Relaxed structures: I41/amd HfSiO4(110) on Fm-3m SrS(100)

4 cells of HfSiO4(110) on 6 of SrS(100), with [001] along [001]; the film is strained by +1.1% and −2.5% in the plane and +1.3% along its normal. The learned potential PET-MAD placed the film on the substrate, for up to three pairs of terminations. DFT then relaxed up to 6 Å on each side of the interface, with the rest of the substrate held and the rest of the film rigid, and the same atoms of each slab alone.

The interface (32 Hf, 128 O, 36 S, 32 Si and 36 Sr atoms), relaxed in r2SCAN+rVV10:
264
Lattice="4.2603 4.2603 0 -12.7808 12.7808 0 0 0 50.4" pbc="T T F"
S 0.004 0.003 7.353
Sr -2.126 2.133 7.399
Sr 2.134 2.133 7.399
S -4.257 4.264 7.353
S 0.004 4.264 7.353
Sr -6.387 6.393 7.399
Sr -2.126 6.393 7.399
S -8.517 8.524 7.353
S -4.257 8.524 7.353
Sr -10.647 10.653 7.399
Sr -6.387 10.653 7.399
S -8.517 12.784 7.353
Sr 0.005 0.004 10.341
Sr -4.255 4.264 10.341
Sr 0.005 4.264 10.341
Sr -8.516 8.524 10.341
Sr -4.255 8.524 10.341
Sr -8.516 12.785 10.341
S -2.127 2.134 10.356
S 2.133 2.134 10.356
S -6.387 6.395 10.356
S -2.127 6.395 10.356
S -10.648 10.655 10.356
S -6.387 10.655 10.356
S 0 0 13.363
Sr -2.13 2.13 13.363
Sr 2.13 2.13 13.363
S -4.26 4.26 13.363
S 0 4.26 13.363
Sr -6.39 6.39 13.363
Sr -2.13 6.39 13.363
S -8.521 8.521 13.363
S -4.26 8.521 13.363
Sr -10.651 10.651 13.363
Sr -6.39 10.651 13.363
S -8.521 12.781 13.363
Sr 0 0 16.375
S -2.13 2.13 16.375
S 2.13 2.13 16.375
Sr -4.26 4.26 16.375
Sr 0 4.26 16.375
S -6.39 6.39 16.375
S -2.13 6.39 16.375
Sr -8.521 8.521 16.375
Sr -4.26 8.521 16.375
S -10.651 10.651 16.375
S -6.39 10.651 16.375
Sr -8.521 12.781 16.375
S -8.436 8.566 19.273
Sr -6.308 10.692 19.289
S -8.619 12.722 19.288
Sr -6.468 14.84 19.301
S 4.123 4.175 19.43
Sr -2.101 6.448 19.434
Sr -6.285 6.505 19.436
S -4.106 8.595 19.443
Sr -10.751 14.792 19.436
S -0.058 4.238 19.503
S -4.195 4.279 19.463
Sr 2.107 6.332 19.466
S -6.295 10.868 22.102
S -6.523 14.65 22.138
Sr -8.39 8.728 22.168
Sr -8.659 12.53 22.191
Sr -0.013 4.088 22.538
Sr -4.174 4.419 22.456
S -6.149 6.781 22.461
S -10.856 14.503 22.524
Sr -8.701 16.612 22.496
Sr -4.058 9.007 22.615
S 2.051 6.246 22.715
S -2.024 6.533 22.935
O -7.558 9.563 24.67
O -4.753 10.465 24.747
O -9.906 11.846 24.724
O -8.444 15.285 24.695
O -1.006 3.61 24.787
O 1.702 4.156 24.77
O -3.846 5.047 24.751
O -2.383 8.788 24.823
Hf 2.404 6.03 25.545
Hf -2.925 6.853 25.543
Si -6.195 10.118 25.457
Si -11.297 11.334 25.472
Si 0.359 3.831 25.62
Si -0.972 9.107 25.564
Hf -4.019 12.196 25.749
Hf -9.273 13.558 25.692
O -6.111 11.556 26.341
O 0.192 2.412 26.437
O -5.01 6.253 26.41
O -0.983 7.713 26.444
O -7.201 14.17 26.36
O 0.442 5.214 26.492
O -6.258 8.814 26.483
O -11.289 12.666 26.457
O -2.565 2.978 27.049
O 3.114 4.699 27.069
O -2.224 5.68 27.056
O -3.639 8.206 27.112
O -8.959 9.341 27.095
O -8.615 12.158 27.109
O -10.003 14.742 27.114
O -3.307 10.985 27.152
Si 2.923 3.352 27.95
Si -2.392 4.327 27.931
Hf -0.269 6.48 27.942
Si -8.787 10.747 27.928
Hf -6.657 12.859 27.934
Hf 0.8 1.147 27.951
Hf -5.574 7.515 27.954
Si -3.449 9.572 27.963
O 1.567 3.141 28.808
O -3.752 4.169 28.8
O -1.04 4.497 28.807
O -4.803 9.469 28.843
O -2.085 9.784 28.81
O -10.147 10.575 28.794
O -7.423 10.892 28.791
O -8.499 16.247 28.824
O -0.496 1.845 29.441
O 1.044 5.775 29.433
O -4.29 6.819 29.447
O -1.57 7.157 29.436
O -6.893 8.228 29.436
O -5.35 12.155 29.42
O -10.668 13.228 29.43
O -7.952 13.565 29.428
Hf 0.269 3.804 30.3
Si 2.4 5.935 30.301
Si -2.925 7 30.301
Hf -0.797 9.13 30.3
Hf -6.122 10.195 30.3
Si -3.99 12.325 30.301
Si -9.316 13.39 30.301
Hf -7.187 15.52 30.3
O -1.672 3.026 31.18
O 2.208 4.585 31.183
O -3.117 5.65 31.183
O -2.737 8.352 31.18
O -8.063 9.417 31.18
O -4.182 10.975 31.183
O -9.508 12.041 31.183
O -9.128 14.742 31.18
O 0.991 2.495 31.772
O -0.455 5.119 31.768
O -5.78 6.184 31.768
O -0.074 7.82 31.772
O -5.4 8.885 31.772
O -6.845 11.509 31.768
O -12.17 12.574 31.768
O -6.465 14.21 31.772
Si 0.802 1.143 32.65
Si -0.263 6.468 32.65
Si -5.588 7.533 32.65
Si -6.653 12.858 32.65
Hf 2.934 3.274 32.651
Hf -2.392 4.339 32.651
Hf -3.457 9.665 32.651
Hf -8.782 10.73 32.651
O -0.543 0.945 33.535
O -1.608 6.27 33.535
O 1.084 6.664 33.533
O -6.933 7.335 33.535
O -4.241 7.729 33.533
O -7.998 12.661 33.535
O -5.306 13.055 33.533
O -10.632 14.12 33.533
O -1.075 3.607 34.113
O 1.617 4.002 34.116
O -3.708 5.067 34.116
O -2.14 8.932 34.113
O -7.465 9.997 34.113
O -4.773 10.392 34.116
O -10.098 11.457 34.116
O -8.531 15.322 34.113
Si 0.27 3.804 34.998
Hf 2.399 5.934 34.997
Hf -2.927 6.999 34.997
Si -0.795 9.13 34.998
Si -6.12 10.195 34.998
Hf -3.992 12.325 34.997
Hf -9.317 13.39 34.997
Si -7.185 15.52 34.998
O 0.078 2.455 35.879
O 0.458 5.157 35.877
O -4.868 6.221 35.877
O -0.987 7.78 35.879
O -6.312 8.845 35.879
O -5.933 11.547 35.877
O -11.258 12.612 35.877
O -7.377 14.171 35.879
O -2.585 2.988 36.465
O 3.121 4.625 36.469
O -2.204 5.69 36.469
O -3.65 8.314 36.465
O -8.975 9.379 36.465
O -3.269 11.015 36.469
O -8.595 12.08 36.469
O -10.04 14.704 36.465
Hf 0.804 1.144 37.347
Si 2.932 3.273 37.347
Si -2.393 4.338 37.347
Hf -0.261 6.469 37.347
Hf -5.587 7.534 37.347
Si -3.458 9.663 37.347
Si -8.783 10.728 37.347
Hf -6.652 12.86 37.347
O 1.579 3.101 38.221
O -3.746 4.166 38.221
O -1.038 4.509 38.22
O -4.811 9.491 38.221
O -2.103 9.835 38.22
O -10.136 10.556 38.221
O -7.429 10.9 38.22
O -8.494 16.225 38.22
O -0.505 1.848 38.827
O 1.047 5.762 38.825
O -4.278 6.827 38.825
O -1.571 7.173 38.827
O -6.896 8.239 38.827
O -5.343 12.152 38.825
O -10.668 13.217 38.825
O -7.961 13.564 38.827
Hf 0.268 3.805 39.715
Si 2.401 5.934 39.687
Si -2.925 6.999 39.687
Hf -0.796 9.13 39.715
Hf -6.122 10.195 39.715
Si -3.99 12.325 39.687
Si -9.315 13.39 39.687
Hf -7.187 15.521 39.715
O -1.712 3.055 40.538
O 2.248 4.558 40.544
O -3.077 5.623 40.544
O -2.777 8.38 40.538
O -8.103 9.446 40.538
O -4.142 10.948 40.544
O -9.468 12.013 40.544
O -9.168 14.771 40.538
O 0.83 2.513 41.24
O -0.297 5.105 41.231
O -5.622 6.17 41.231
O -0.235 7.838 41.24
O -5.56 8.903 41.24
O -6.688 11.495 41.231
O -12.013 12.56 41.231
O -6.625 14.228 41.24
Hf 2.937 3.273 41.964
Hf -2.389 4.338 41.964
Hf -3.454 9.664 41.964
Hf -8.779 10.729 41.964
Si 0.804 1.143 42.209
Si -0.261 6.469 42.209
Si -5.587 7.534 42.209
Si -6.652 12.859 42.209
O -0.538 0.624 43.004
O -1.603 5.949 43.004
O -6.929 7.014 43.004
O 1.088 6.98 42.997
O -4.237 8.045 42.997
O -7.994 12.339 43.004
O -5.302 13.37 42.997
O -10.628 14.435 42.997

The strained slab of I41/amd HfSiO4(110) alone (32 Hf, 128 O and 32 Si atoms), relaxed in r2SCAN+rVV10:
192
Lattice="4.2603 4.2603 0 -12.7808 12.7808 0 0 0 32" pbc="T T F"
O -1.08 3.291 6.835
O 1.632 4.294 6.84
O -3.693 5.359 6.84
O -2.145 8.616 6.835
O -7.47 9.681 6.835
O -4.758 10.684 6.84
O -10.084 11.749 6.84
O -8.535 15.007 6.835
Si 0.274 3.796 7.621
Si -0.792 9.121 7.621
Si -6.117 10.186 7.621
Si -7.182 15.511 7.621
Hf 2.403 5.926 7.857
Hf -2.922 6.991 7.857
Hf -3.987 12.316 7.857
Hf -9.312 13.381 7.857
O 0.235 2.431 8.594
O 0.307 5.168 8.584
O -5.018 6.233 8.584
O -0.83 7.756 8.594
O -6.156 8.821 8.594
O -6.083 11.558 8.584
O -11.408 12.624 8.584
O -7.221 14.146 8.594
O -2.543 2.95 9.282
O 3.087 4.645 9.285
O -2.238 5.71 9.285
O -3.608 8.275 9.282
O -8.934 9.34 9.282
O -3.303 11.035 9.285
O -8.628 12.101 9.285
O -9.999 14.665 9.282
Hf 0.806 1.134 10.114
Si 2.936 3.263 10.137
Si -2.389 4.329 10.137
Hf -0.259 6.459 10.114
Hf -5.584 7.524 10.114
Si -3.454 9.654 10.137
Si -8.78 10.719 10.137
Hf -6.649 12.849 10.114
O 1.582 3.095 11.001
O -3.743 4.16 11.001
O -1.032 4.496 10.996
O -4.808 9.485 11.001
O -2.098 9.821 10.996
O -10.134 10.55 11.001
O -7.423 10.886 10.996
O -8.488 16.211 10.996
O -0.499 1.834 11.603
O 1.049 5.756 11.6
O -4.276 6.821 11.6
O -1.564 7.159 11.603
O -6.889 8.225 11.603
O -5.341 12.147 11.6
O -10.667 13.212 11.6
O -7.954 13.55 11.603
Hf 0.273 3.796 12.476
Si 2.404 5.926 12.477
Si -2.921 6.991 12.477
Hf -0.792 9.121 12.476
Hf -6.118 10.186 12.476
Si -3.986 12.316 12.477
Si -9.311 13.382 12.477
Hf -7.183 15.511 12.476
O -1.668 3.018 13.355
O 2.212 4.576 13.358
O -3.113 5.642 13.358
O -2.733 8.343 13.355
O -8.059 9.408 13.355
O -4.178 10.967 13.358
O -9.503 12.032 13.358
O -9.124 14.733 13.355
O 0.995 2.486 13.948
O -0.45 5.11 13.944
O -5.776 6.175 13.944
O -0.07 7.812 13.948
O -5.395 8.877 13.948
O -6.841 11.5 13.944
O -12.166 12.566 13.944
O -6.46 14.202 13.948
Si 0.806 1.134 14.826
Hf 2.938 3.266 14.826
Hf -2.387 4.331 14.826
Si -0.259 6.459 14.826
Si -5.584 7.524 14.826
Hf -3.453 9.656 14.826
Hf -8.778 10.721 14.826
Si -6.649 12.85 14.826
O -0.539 0.936 15.711
O -1.604 6.262 15.711
O 1.088 6.656 15.708
O -6.929 7.327 15.711
O -4.237 7.721 15.708
O -7.994 12.652 15.711
O -5.302 13.046 15.708
O -10.627 14.111 15.708
O -1.071 3.598 16.289
O 1.622 3.993 16.291
O -3.704 5.058 16.291
O -2.136 8.923 16.289
O -7.461 9.988 16.289
O -4.769 10.383 16.291
O -10.094 11.448 16.291
O -8.526 15.314 16.289
Si 0.274 3.796 17.174
Hf 2.403 5.926 17.173
Hf -2.922 6.991 17.173
Si -0.791 9.121 17.174
Si -6.116 10.186 17.174
Hf -3.988 12.316 17.173
Hf -9.313 13.381 17.173
Si -7.181 15.512 17.174
O 0.082 2.446 18.055
O 0.462 5.148 18.052
O -4.864 6.213 18.052
O -0.983 7.772 18.055
O -6.308 8.837 18.055
O -5.929 11.538 18.052
O -11.254 12.603 18.052
O -7.373 14.162 18.055
O -2.58 2.98 18.64
O 3.125 4.616 18.644
O -2.2 5.681 18.644
O -3.646 8.305 18.64
O -8.971 9.37 18.64
O -3.265 11.007 18.644
O -8.591 12.072 18.644
O -10.036 14.696 18.64
Hf 0.808 1.135 19.523
Si 2.937 3.264 19.522
Si -2.389 4.329 19.522
Hf -0.257 6.461 19.523
Hf -5.583 7.526 19.523
Si -3.454 9.655 19.522
Si -8.779 10.72 19.522
Hf -6.648 12.851 19.523
O 1.584 3.092 20.397
O -3.742 4.157 20.397
O -1.034 4.501 20.395
O -4.807 9.483 20.397
O -2.099 9.826 20.395
O -10.132 10.548 20.397
O -7.425 10.891 20.395
O -8.49 16.217 20.395
O -0.501 1.84 21.002
O 1.052 5.753 21
O -4.274 6.818 21
O -1.566 7.165 21.002
O -6.892 8.23 21.002
O -5.339 12.144 21
O -10.664 13.209 21
O -7.957 13.555 21.002
Hf 0.273 3.796 21.89
Si 2.405 5.926 21.862
Si -2.921 6.991 21.862
Hf -0.792 9.122 21.89
Hf -6.118 10.187 21.89
Si -3.986 12.316 21.862
Si -9.311 13.381 21.862
Hf -7.183 15.512 21.89
O -1.708 3.047 22.714
O 2.252 4.549 22.72
O -3.073 5.614 22.72
O -2.773 8.372 22.714
O -8.098 9.437 22.714
O -4.138 10.94 22.72
O -9.463 12.005 22.72
O -9.164 14.762 22.714
O 0.834 2.504 23.416
O -0.293 5.096 23.407
O -5.618 6.161 23.407
O -0.231 7.83 23.416
O -5.556 8.895 23.416
O -6.683 11.487 23.407
O -12.009 12.552 23.407
O -6.621 14.22 23.416
Hf 2.941 3.265 24.14
Hf -2.385 4.33 24.14
Hf -3.45 9.655 24.14
Hf -8.775 10.72 24.14
Si 0.808 1.135 24.385
Si -0.257 6.46 24.385
Si -5.582 7.525 24.385
Si -6.648 12.851 24.385
O -0.534 0.615 25.18
O -1.599 5.941 25.18
O -6.924 7.006 25.18
O 1.092 6.971 25.173
O -4.233 8.036 25.173
O -7.989 12.331 25.18
O -5.298 13.362 25.173
O -10.624 14.427 25.173
